Relaxed surfaces of Nd3AlBeS7 (P63)

Miller indices refer to the conventional cell with roughly a = 9.7 Å, c = 6.0 Å. A slab's termination, or an adsorbate's site, needn't be the most stable one. Unless it was free, the lattice is the bulk crystal's, which may come from another functional.

A (10-11) slab (6 Al, 6 Be, 18 Nd and 42 S atoms), relaxed in r2SCAN with the first 34 atoms held:
72
Lattice="9.9501 0 0 4.9751 10.5258 0 0 0 30.8788" pbc="T T F"
Nd 9.484 9.732 12.056
Al 9.95 5.874 12.463
S 8.414 0.546 12.709
Be 4.975 9.61 12.788
S 1.844 0.11 13.015
S 11.473 7.648 12.987
S 5.283 5.214 13.126
S 8.191 7.313 13.222
Nd 10.416 2.442 13.478
Be 4.975 3.172 13.613
S 4.667 8.458 14.543
S 3.131 3.036 14.654
S 10.186 5.154 14.737
Nd 3.171 5.896 14.747
Al 9.95 7.61 14.938
S 6.511 2.599 14.96
S 9.714 9.992 15.034
Nd 7.245 5.236 15.21
Nd 12.655 10.41 15.272
Nd 6.779 9.749 15.736
S 9.95 1.349 16.016
S 11.71 7.833 16.549
S 4.975 5.436 16.841
S 8.427 7.498 16.784
Nd 4.509 2.678 17.004
Al 9.95 9.345 17.412
Be 9.95 2.556 17.737
S 8.414 4.018 17.657
S 6.498 0.594 17.935
S 1.844 3.581 17.963
S 5.283 8.685 18.075
S 3.216 0.259 18.17
Nd 10.416 5.913 18.427
Be 4.975 6.643 18.562
S 13.435 7.791 7.737
Be 4.954 6.501 8.112
S 5.497 1.81 8.196
S 6.827 7.161 8.152
Nd 5.508 9.437 8.661
Be 5.066 0.005 8.873
S 10.127 2.185 9.114
S 4.554 5.023 9.433
S 8.15 10.177 9.515
Nd 3.291 2.469 9.77
S 11.465 9.6 9.941
S 9.695 6.315 10.033
Al 9.988 4.083 10.267
Nd 12.576 6.963 10.306
Nd 7.348 1.665 10.362
Nd 6.74 6.246 10.899
S 4.945 8.398 11.069
S 11.825 4.291 11.57
S 5.001 1.964 11.838
S 8.348 3.935 11.837
S 9.736 1.375 19.555
S 3.155 6.512 19.617
S 10.135 8.622 19.651
S 4.825 3.003 19.797
S 6.684 6.174 19.812
Al 4.979 0.543 20.011
Nd 13.144 9.415 19.961
Nd 7.102 8.935 20.184
Nd 7.791 3.382 20.372
Nd 1.95 2.9 20.637
S 10.02 4.896 20.923
S 6.673 0.828 21.535
S 3.373 0.549 21.666
Nd 4.799 5.927 21.816
S 4.992 8.715 21.928
Al 4.994 2.517 22.204
S 6.602 3.973 22.816
S 3.253 3.784 22.912

A (10-10) slab (4 Al, 4 Be, 12 Nd and 28 S atoms), relaxed in r2SCAN:
48
Lattice="6.0448 0 0 0 9.9501 0 0 0 32.7541" pbc="T T F"
Al 1.414 9.839 8.409
S 2.392 7.931 8.524
S 4.482 4.707 8.707
S 2.458 1.699 8.822
S 5.406 9.815 9.152
Nd 5.908 6.889 9.35
Nd 6.038 2.726 9.888
S 1.49 4.996 10.636
Be 3.611 4.98 10.644
Nd 3.113 9.553 11.113
S 4.298 6.849 11.536
S 4.349 3.457 11.93
S 1.349 1.534 12.266
S 1.345 8.133 12.731
Nd 0.085 5.4 13.023
Be 0.586 -0.001 13.501
S 4.528 0.025 13.49
Nd 3.057 2.256 14.302
S 2.624 5.197 14.491
Nd 3.076 8.142 15.024
S 5.656 3.435 15.251
S 1.348 0.28 15.465
S 5.652 6.736 15.621
Al 1.185 4.971 16.386
Al 4.207 4.979 16.368
S 2.63 3.214 17.133
S 4.37 9.67 17.289
S 2.634 6.515 17.503
Nd 0.054 1.809 17.73
S 5.646 4.753 18.263
Nd 0.035 7.694 18.452
Be 3.609 0.001 19.253
S 1.506 9.925 19.264
Nd 3.107 4.551 19.731
S 4.368 1.817 20.023
S 4.371 8.416 20.488
S 1.327 6.493 20.824
S 1.275 3.101 21.218
Nd 0.091 0.397 21.641
Be 0.589 4.971 22.11
S 4.512 4.955 22.118
Nd 3.016 7.224 22.866
Nd 2.886 3.062 23.404
S 2.384 0.135 23.602
S 5.48 8.251 23.932
S 1.46 5.243 24.047
S 5.414 2.019 24.23
Al 4.436 0.111 24.345

A (10-11) slab (6 Al, 6 Be, 18 Nd and 42 S atoms), relaxed in r2SCAN with the first 30 atoms held:
72
Lattice="9.9501 0 0 4.9751 10.5258 0 0 0 29.9581" pbc="T T F"
S 4.975 1.965 12.137
S 8.427 4.026 12.081
Nd 9.484 9.732 12.301
Al 9.95 5.874 12.709
S 8.414 0.546 12.954
Be 4.975 9.61 13.033
S 11.473 7.648 13.232
S 1.844 0.11 13.26
S 5.283 5.214 13.371
S 8.191 7.313 13.467
Nd 10.416 2.442 13.723
Be 4.975 3.172 13.858
S 4.667 8.458 14.788
S 3.131 3.036 14.899
S 10.186 5.154 14.982
Nd 3.171 5.896 14.992
S 6.511 2.599 15.205
Al 9.95 7.61 15.183
S 9.714 9.992 15.279
Nd 7.245 5.236 15.455
Nd 12.655 10.41 15.518
Nd 6.779 9.749 15.981
S 9.95 1.349 16.261
S 11.71 7.833 16.794
S 8.427 7.498 17.029
S 4.975 5.436 17.086
Nd 4.509 2.678 17.249
Al 9.95 9.345 17.657
S 8.414 4.018 17.902
Be 9.95 2.556 17.982
S 13.45 7.532 7.916
Al 9.902 2.851 8.206
S 11.531 4.235 8.268
S 6.86 6.95 8.315
S 5.362 1.682 8.389
Be 4.988 6.256 8.364
S 8.103 3.903 8.696
Nd 5.509 9.175 8.803
Be 10.026 10.419 9.163
S 10.165 1.283 9.675
S 4.647 4.906 9.826
S 8.158 10.035 9.826
Nd 3.203 2.398 9.948
Al 9.861 4.565 10.195
S 11.554 9.638 10.21
Nd 7.27 1.787 10.542
S 9.652 6.756 10.45
Nd 12.579 6.908 10.48
Nd 6.781 6.209 11.083
S 4.944 8.331 11.315
S 11.641 4.337 11.744
S 6.548 0.577 18.084
S 1.816 3.702 18.065
S 3.147 0.344 18.226
S 5.145 8.728 18.25
Be 4.994 6.728 18.712
Nd 10.261 5.984 18.834
S 9.743 1.301 19.72
S 3.108 6.522 19.841
S 10.046 8.602 19.933
Nd 12.935 9.432 19.985
S 6.756 6.212 20.105
Nd 7.123 9.068 20.194
S 4.804 3.206 20.418
Nd 7.782 3.179 20.396
Nd 1.9 2.746 20.592
Al 4.956 1.107 21.271
S 9.982 4.598 21.325
Nd 4.765 6.193 21.801
S 6.985 0.814 21.944
S 4.955 8.788 22.033
S 3.018 0.543 22.081

A (11-21) slab (6 Al, 6 Be, 18 Nd and 42 S atoms), relaxed in r2SCAN with the first 27 atoms held:
72
Lattice="11.6423 0 0 -1.1135 11.589 0 0 0 27.471" pbc="T T F"
S 9.911 3.42 11.601
S 5.996 3.782 11.738
Nd 5.889 9.605 12.028
Be 9.245 1.633 12.533
S 10.954 6.731 12.528
S 7.364 7 12.482
Nd 2.008 7.256 12.556
Nd 0.837 2.844 12.724
Al 5.311 5.845 12.921
S 1.22 9.885 13.118
S 10.96 0.619 13.263
S 3.191 4.617 13.279
Nd 10.169 9.27 13.589
Nd 8.998 4.859 13.757
S 4.289 11.416 13.76
S 4.558 7.836 14.023
S 8.072 2.189 14.211
Nd 5.117 2.509 14.285
Be 2.311 11.087 14.454
S 7.429 9.891 14.585
S 2.514 1.397 14.708
Al 6.88 7.573 14.842
S -0.35 3.887 15.039
S 6.264 5.181 15.017
S 1.407 6.874 15.443
S 9.135 7.236 15.579
Nd 10.141 1.471 15.87
S 7.17 0.025 7.681
S 7.816 3.509 8.547
S 4.037 3.457 8.643
S 0.435 1.239 8.759
Be 5.403 10.101 8.802
Nd 10.434 3.924 9.03
Nd 8.402 11.109 9.093
S 9.722 6.487 9.223
S 6.836 8.788 9.343
Al 2.167 2.518 9.458
Nd 5.958 1.591 9.689
Nd 7.104 5.875 9.847
S 1.194 7.987 9.958
S 3.908 10.454 10.102
S 1.37 4.441 10.338
Nd 0.922 10.597 10.475
Be 10.886 7.606 10.572
S 4.385 6.544 10.797
S 9.958 9.578 10.807
Al 3.763 4.336 10.899
S 8.137 0.472 11.204
S 3.113 1.563 11.272
S 10.57 10.435 16.221
Be 0.738 5.12 16.279
Nd 5.311 10.828 16.28
S 2.627 10.123 16.416
Nd 3.997 6.394 16.747
Al 8.482 9.359 16.887
S 2.522 3.993 16.958
S 5.426 1.768 17.064
S 6.302 8.158 17.107
Nd 2.654 0.95 17.393
S 8.525 3.464 17.37
Be 6.567 3.379 17.71
Nd 0.57 8.331 17.756
S 7.749 11.346 17.822
S -0.512 5.667 18.035
Nd 8.213 6.053 18.014
S 0.082 1.777 18.353
Al 10.231 11.067 18.518
S 5.735 4.948 18.636
S 9.466 8.69 18.861
S 2.641 6.993 19.106
Nd 1.474 4.574 19.27
S 0.612 10.647 19.39

A (0001) slab (4 Al, 4 Be, 12 Nd and 28 S atoms), relaxed in r2SCAN with the first 18 atoms held:
48
Lattice="9.9501 0 0 -4.9751 8.6171 0 0 0 28.53" pbc="T T F"
S -0.236 1.895 12.84
S 3.452 7.465 12.84
S -3.216 7.874 12.84
Nd 6.779 1.293 13.275
Nd 2.705 2.1 13.275
Nd 5.441 5.224 13.275
Be 0 5.745 13.805
Al 0 0 14.416
S 1.536 4.502 14.579
S -1.844 5.036 14.579
S 0.308 7.696 14.579
S 4.975 2.872 14.725
S 8.191 0.743 15.863
S 1.523 1.152 15.863
S 5.211 6.722 15.863
Nd -0.466 3.393 16.297
Nd 2.27 6.517 16.297
Nd -1.804 7.324 16.297
Be 0 5.745 8.11
S 1.514 4.479 8.448
S -1.853 5.066 8.448
S 0.339 7.688 8.448
Al 0 0 8.925
S 8.109 0.78 9.738
S 1.596 1.204 9.738
S 5.22 6.633 9.738
Nd -0.473 3.435 10.138
Nd 2.237 6.49 10.138
Nd -1.764 7.31 10.138
Be 4.975 2.872 11.071
Al 0 0 11.519
S 4.684 0.932 11.496
S 6.801 3.59 11.496
S 3.441 4.095 11.496
S 0 5.745 11.67
Be 4.975 2.872 16.802
S 4.831 0.857 17.532
S 6.793 3.755 17.532
S 3.302 4.005 17.532
Al 0 0 17.706
S 0 5.745 17.707
S -0.116 2.029 18.861
S 3.276 7.502 18.861
S -3.16 7.703 18.861
Nd 6.976 1.528 19.066
Nd 2.81 1.812 19.066
Nd 5.139 5.278 19.066
S 4.975 2.872 20.558

A (10-12) slab (8 Al, 8 Be, 24 Nd and 56 S atoms), relaxed in r2SCAN with the first 38 atoms held:
96
Lattice="9.9501 0 0 0 18.2635 0 0 0 28.7475" pbc="T T F"
S 8.427 1.777 11.985
S 1.844 15.951 12.059
S 5.211 10.207 12.231
S 4.975 6.198 12.431
Nd 8.146 10.92 12.441
Nd 2.27 10.158 12.709
S 9.642 13.44 12.939
Al 0 3.385 13.09
Al 4.975 12.517 13.09
Nd 0.466 18.07 13.137
Be 4.975 0.473 13.464
S 5.283 2.57 13.549
Nd 9.484 7.21 13.743
S 4.739 14.784 13.828
S 1.523 4.952 14.074
S 8.191 4.565 14.21
Nd 7.68 15.122 14.171
S 0 9.909 14.333
S 3.131 0.06 14.429
Be 4.975 6.894 14.415
Nd 1.804 14.36 14.438
S 6.511 17.82 14.606
S 3.439 8.323 14.734
S 6.734 12.295 14.701
S 3.452 11.909 14.837
S 6.819 7.819 14.911
S 0.236 2.076 15.083
Nd 3.171 2.788 15.294
S 0 16.33 15.283
Nd 7.245 2.027 15.561
S 4.667 5.309 15.791
Al 0 4.386 15.942
Al 4.975 13.517 15.942
Nd 5.441 9.939 15.989
Be 0 10.605 16.316
S 0.308 12.702 16.401
Nd 4.509 17.342 16.595
S 9.714 6.653 16.68
S 5.429 0.618 7.851
Be 5.019 16.932 8.12
S 3.15 16.401 8.667
S 6.481 15.753 8.811
S 0.188 0.986 8.854
Be 4.93 5.052 9.035
S 3.487 6.439 9.016
S 6.832 5.635 9.215
Nd 3.211 0.755 9.501
Nd 7.405 18.148 9.685
S 4.517 3.337 9.987
Nd 5.555 7.693 10.312
Al 0.08 2.382 10.49
Al 4.985 11.765 10.638
S 0.329 10.697 10.676
Nd 4.537 15.434 10.84
S 9.72 4.579 10.925
Be 0.031 8.77 10.896
S 6.608 13.098 11.068
S 3.147 12.703 11.222
Nd 2.632 5.022 11.305
S 8.122 8.215 11.45
S 5.071 18.095 11.408
Nd 6.735 4.126 11.653
S 1.536 7.695 11.679
S 8.48 16.417 11.748
S 1.878 2.136 11.879
Be 0.035 15.105 11.851
S 6.645 15.012 16.77
S 3.142 14.779 16.854
S 4.947 1.785 17.126
Nd 2.846 7.048 17.178
Nd 6.879 6.342 17.295
S 8.12 10.099 17.284
Be 0.018 16.976 17.264
S 1.692 9.776 17.393
S 8.262 0.005 17.546
S 8.284 3.714 17.573
S 1.591 4.101 17.72
S 1.809 18.108 17.668
S 5.097 12.285 17.966
S 5.088 8.237 18.139
Nd 8.09 12.793 18.246
Nd 2.138 12.411 18.406
S 9.859 15.275 18.582
Nd 0.083 1.672 18.692
Al 0.156 5.763 18.809
Nd 9.772 9.08 19.271
S 4.871 16.725 19.442
Al 4.982 14.4 19.6
Nd 7.773 16.632 19.722
S 8.26 6.538 19.77
S 1.74 6.975 19.754
Nd 2.002 16.463 19.872
S 0.001 11.682 20.045
S 6.957 14.069 20.529
S 3.061 13.937 20.6
S 9.889 18.169 20.824
